Relaxed surfaces of BeMgSe2O8 (P-4)

Miller indices refer to the conventional cell with roughly a = 4.9 Å, c = 7.7 Å. A slab's termination, or an adsorbate's site, needn't be the most stable one. Unless it was free, the lattice is the bulk crystal's, which may come from another functional.

A (100) slab (3 Be, 3 Mg, 24 O and 6 Se atoms), relaxed in r2SCAN with the first 16 atoms held:
36
Lattice="4.8455 0 0 0 7.7416 0 0 0 28.7346" pbc="T T F"
O 3.726 5.097 11.428
O 0.712 6.937 11.884
O 1.697 2.645 12.005
O 3.604 0.805 12.413
Be 0 0 13.125
Se 2.423 1.705 13.125
O 1.241 0.805 13.837
O 3.149 2.645 14.245
O 4.133 6.937 14.366
O 1.12 5.097 14.822
Mg 2.423 3.871 15.548
Se 0 6.037 15.548
O 3.726 5.097 16.274
O 0.712 6.937 16.729
O 1.697 2.645 16.851
O 3.604 0.805 17.258
O 1.73 2.514 6.819
O 3.731 0.836 7.565
Se 2.41 1.741 8.023
Be 4.741 0.288 8.59
O 1.371 0.644 8.78
O 3.015 2.676 9.241
O 4.119 6.976 9.575
O 1.113 5.105 9.968
Mg 2.428 3.841 10.64
Se 0.005 6.031 10.716
Se 2.425 1.714 17.983
Be 4.836 7.714 17.981
O 1.24 0.815 18.674
O 3.152 2.665 19.097
O 4.287 6.718 19.138
O 1.533 5.243 19.292
Mg 3.273 4.577 19.494
Se 0.547 6.115 20.309
O 4.416 4.981 21.007
O 1.258 7.154 21.273

A (001) slab (4 Be, 4 Mg, 32 O and 8 Se atoms), relaxed in r2SCAN:
48
Lattice="6.8525 0 0 0 6.8525 0 0 0 29.8031" pbc="T T F"
O 5.488 3.108 8.497
O 1.364 3.745 8.497
O 4.871 0.36 8.779
O 1.982 6.493 8.779
Se 5.303 1.819 9.393
Se 1.549 5.034 9.393
Mg 3.426 0 10.126
O 6.584 1.47 10.415
O 3.884 2.014 10.413
O 2.968 4.839 10.413
O 0.269 5.383 10.415
Be 0 0 11.009
Be 3.426 3.426 11.098
O 1.543 0.351 11.791
O 5.309 6.501 11.791
O 2.062 3.062 11.959
O 4.791 3.791 11.959
Se 1.749 1.68 12.78
Se 5.103 5.172 12.78
O 0.383 1.879 13.654
O 6.47 4.974 13.654
O 3.014 1.411 13.779
O 3.838 5.441 13.779
Mg 0 3.426 14.772
Mg 3.426 0 15.031
O 5.441 3.014 16.024
O 1.411 3.838 16.024
O 4.974 0.383 16.149
O 1.879 6.47 16.149
Se 5.172 1.749 17.023
Se 1.68 5.103 17.023
O 3.791 2.062 17.844
O 3.062 4.791 17.844
O 6.501 1.543 18.013
O 0.351 5.309 18.013
Be 3.426 3.426 18.705
Be 0 0 18.794
O 1.47 0.269 19.388
O 2.014 2.968 19.39
O 4.839 3.884 19.39
O 5.383 6.584 19.388
Mg 0 3.426 19.677
Se 1.819 1.549 20.41
Se 5.034 5.303 20.41
O 0.36 1.982 21.024
O 6.493 4.871 21.024
O 3.108 1.364 21.306
O 3.745 5.488 21.306

A (112) slab (4 Be, 4 Mg, 32 O and 8 Se atoms), relaxed in r2SCAN with the first 18 atoms held:
48
Lattice="6.8525 0 0 0 10.3387 0 0 0 24.7662" pbc="T T F"
O 6.444 2.496 10.461
O 5.471 4.946 10.47
Se 5.139 8.209 10.57
Mg 0 0.627 10.723
Be 0 5.797 10.723
Se 5.139 3.385 10.876
O 4.861 8.048 12.171
O 0.374 5.484 12.291
O 4.808 3.171 12.475
O 0.408 0.594 12.61
O 3.052 5.044 12.788
O 1.991 7.507 12.782
O 3.018 0.225 13.027
O 2.045 2.675 13.035
Se 1.713 5.938 13.136
Be 3.426 3.526 13.289
Mg 3.426 8.695 13.289
Se 1.713 1.114 13.441
O 2.284 4.934 7.431
O 6.557 5.939 7.463
O 0.464 10.29 7.638
O 2.32 1.912 7.795
O 3.138 9.715 8.021
Se 1.165 5.951 8.081
O 1.782 7.488 8.084
Se 1.847 0.42 8.286
Be 3.006 8.278 8.545
Mg 2.468 3.549 8.803
O 1.2 5.304 9.69
O 3.879 7.627 9.673
O 1.742 0.45 9.951
O 3.819 2.949 10.031
O 5.403 9.771 10.209
O 6.504 7.335 10.274
O 1.364 5.746 14.721
O 3.698 3.247 14.839
O 1.291 0.932 15.03
O 4.017 8.446 15.101
Be 6.629 1.264 15.401
O 6.308 2.768 15.4
O 5.503 0.248 15.535
Mg 6.656 6.278 15.691
O 6.531 8.156 15.859
Se 4.883 3.477 15.967
O 5.232 5.094 15.951
Se 5.156 9.058 16.125
O 4.45 2.935 17.393
O 4.702 9.084 17.645

A (210) slab (5 Be, 5 Mg, 40 O and 10 Se atoms), relaxed in r2SCAN with the first 26 atoms held:
60
Lattice="7.7416 0 0 0 10.8348 0 0 0 26.7726" pbc="T T F"
O 6.937 3.142 10.945
O 2.645 2.316 11.494
O 5.097 8.425 11.588
Be 0 4.334 11.737
Se 6.037 9.751 11.737
O 5.097 0.243 11.885
O 2.645 6.352 11.979
O 6.937 5.526 12.528
O 0.805 0.792 12.711
Se 1.705 2.167 12.82
Mg 3.871 7.584 12.82
O 0.805 3.542 12.929
O 6.937 9.642 13.112
O 2.645 8.817 13.661
O 5.097 4.091 13.755
Be 0 0 13.903
Se 6.037 5.417 13.903
O 2.645 2.018 14.146
O 5.097 6.743 14.052
O 6.937 1.192 14.695
O 0.805 7.293 14.878
Mg 3.871 3.25 14.987
Se 1.705 8.668 14.987
O 0.805 10.043 15.096
O 6.937 5.309 15.279
O 2.645 4.483 15.828
O 3.124 9.997 7.019
O 1.689 1.094 8.187
Be 0.569 1.986 8.315
O 7.22 2.931 8.303
Se 2.333 10.348 8.339
O 1.019 9.375 8.601
O 5.657 4.915 9.248
O 2.605 6.616 9.249
O 4.952 2.283 9.403
Se 6.12 3.426 9.521
O 3.17 10.45 9.743
Be 0.38 8.909 9.938
O 6.995 9.903 10.389
Mg 3.959 1.182 10.629
O 0.851 5.044 10.566
Se 1.767 6.421 10.589
O 0.682 7.709 10.811
O 4.732 10.429 15.054
Se 5.723 0.744 15.749
Be 7.657 6.568 15.997
O 4.92 2.104 16.14
O 2.728 8.445 16.303
Mg 4.948 9.149 16.596
O 6.544 7.599 16.725
O 0.965 6.027 17.07
O 6.175 10.744 17.094
O 0.582 3.225 17.186
Se 1.628 4.42 17.16
O 4.819 5.641 17.398
Mg 2.959 6.669 17.579
Se 5.725 6.84 18.039
O 4.482 8.009 18.199
O 2.548 4.779 18.468
O 6.634 6.606 19.316
